Relaxed structures: NaTaO3/LaScO3 on SmScO3(001)

Each layer is strained to the substrate's lattice, and an alloy is one ordered cell. In a superlattice, the layers' middles were held while the interfaces relaxed.

Bulk NaTaO3, strained in its (001) plane, started from a⁻a⁻c⁻ tilts (NaTaO3), relaxed in r2SCAN:
{"group": "C2/c", "cell": {"a": 9.566, "b": 5.639, "c": 5.639, "beta": 126.11}, "sites": [["Na", "4e", 0, 0.2569, 0.25], ["O", "4e", 0, 0.183, 0.75], ["O", "8f", 0.2163, 0.4998, 0.2166], ["Ta", "4c", 0.25, 0.25, 0]]}

Bulk LaScO3, strained in its (001) plane, started from a⁻a⁻c⁺ tilts (LaScO3), relaxed in r2SCAN:
{"group": "Pnma", "cell": {"a": 5.639, "b": 8.212, "c": 5.639}, "sites": [["La", "4c", 0.0384, 0.75, 0.4894], ["O", "4c", 0.0267, 0.25, 0.0946], ["O", "8d", 0.2039, 0.0519, 0.7046], ["Sc", "4a", 0, 0, 0]]}

Bulk LaScO3, strained in its (001) plane, started from a⁻a⁻c⁻ tilts (LaScO3), relaxed in r2SCAN:
{"group": "C2/c", "cell": {"a": 9.976, "b": 5.639, "c": 5.639, "beta": 124.4}, "sites": [["La", "4e", 0, 0.2332, 0.75], ["O", "4e", 0, 0.3534, 0.25], ["O", "8f", 0.1894, 0.0003, 0.1891], ["Sc", "4d", 0.25, 0.25, 0.5]]}

A superlattice of the two layers (11 La, 13 Na, 72 O, 11 Sc and 13 Ta atoms), relaxed in r2SCAN:
120
Lattice="5.639 0 0 0 5.639 0 0 0 47.6966" pbc="T T T"
O 4.014 1.327 0.474
O 4.361 4.047 0.496
O 2.346 2.94 2.02
O 0.486 0.146 2.059
La 5.584 2.625 2.059
La 2.85 5.465 2.053
O 3.969 1.164 3.695
O 4.486 3.977 3.698
Sc 5.628 0.011 4.103
Sc 2.831 2.833 4.115
O 1.146 1.693 4.507
O 1.677 4.51 4.496
La 2.76 0.218 6.159
O 3.347 2.675 6.155
La 0.059 3.039 6.16
O 5.109 5.492 6.159
O 1.154 1.67 7.786
O 1.666 4.489 7.786
Sc 0 0 8.212
Sc 2.82 2.82 8.212
O 3.973 1.15 8.638
O 4.485 3.969 8.638
O 0.533 0.15 10.265
La 5.579 2.603 10.265
O 2.286 2.97 10.265
La 2.879 5.423 10.265
O 3.973 1.15 11.892
O 4.485 3.969 11.892
Sc 0 0 12.318
Sc 2.82 2.82 12.318
O 1.154 1.67 12.744
O 1.666 4.489 12.744
La 2.76 0.216 14.371
O 3.353 2.669 14.371
La 0.06 3.036 14.371
O 5.106 5.489 14.371
O 1.15 1.67 16.002
O 1.658 4.484 15.981
Sc 2.818 2.822 16.428
Sc 5.636 5.637 16.426
O 3.968 1.146 16.851
O 4.479 3.973 16.855
O 0.529 0.122 18.475
La 5.573 2.605 18.492
O 2.303 2.976 18.475
La 2.882 5.432 18.501
O 4.002 1.183 20.054
O 4.485 3.954 20.211
Sc 0.025 0.006 20.513
Sc 2.784 2.799 20.515
O 1.072 1.726 20.827
O 1.593 4.425 20.951
Na 2.776 0.188 22.397
La 0.053 3.047 22.392
O 3.244 2.646 22.646
O 5.196 5.556 22.651
O 1.251 1.523 24.232
O 1.497 4.276 24.204
Ta 5.591 0.12 24.523
Ta 2.844 2.913 24.517
O 4.354 4.066 24.77
O 4.125 1.285 24.861
O 2.429 2.763 26.457
Na 0.001 3.01 26.545
O 0.395 5.544 26.456
Na 2.808 0.196 26.568
O 4.331 1.497 28.111
O 4.133 4.317 28.116
Ta 0.007 0.124 28.376
Ta 2.811 2.946 28.38
O 1.494 1.319 28.629
O 1.333 4.14 28.65
Na 2.794 0.065 30.347
O 3.199 2.8 30.307
Na 0.023 2.882 30.348
O 5.264 5.627 30.305
O 1.412 1.408 31.981
O 1.408 4.227 31.981
Ta 0 0 32.242
Ta 2.82 2.82 32.242
O 4.231 1.412 32.502
O 4.227 4.231 32.502
O 0.379 0 34.174
Na 2.859 0.002 34.174
O 2.441 2.819 34.174
Na 5.599 2.821 34.174
O 4.231 1.412 35.845
O 4.227 4.231 35.845
Ta 0 0 36.106
Ta 2.82 2.82 36.106
O 1.412 1.408 36.366
O 1.408 4.227 36.366
O 5.26 0 38.037
Na 0.04 2.818 38.037
O 3.198 2.82 38.037
Na 2.78 5.637 38.037
O 1.498 1.301 39.702
O 1.319 4.115 39.701
Ta 0.009 0.111 39.986
Ta 2.809 2.927 39.961
O 4.334 1.495 40.232
O 4.112 4.311 40.229
Na 2.846 0.167 41.873
O 2.427 2.72 41.893
Na 5.612 3.007 41.865
O 0.38 5.538 41.887
O 4.224 4.175 43.528
O 4.232 1.377 43.55
Ta 2.827 2.907 43.792
Ta 5.635 0.097 43.86
O 1.407 1.382 44.113
O 1.441 4.196 44.087
Na 2.813 0.089 45.678
Na 0.021 2.96 45.67
O 5.213 5.502 45.699
O 3.243 2.741 45.772
O 1.207 1.752 47.514
O 1.754 4.494 47.523
Ta 2.782 2.837 47.64
Sc 0.019 5.633 47.668
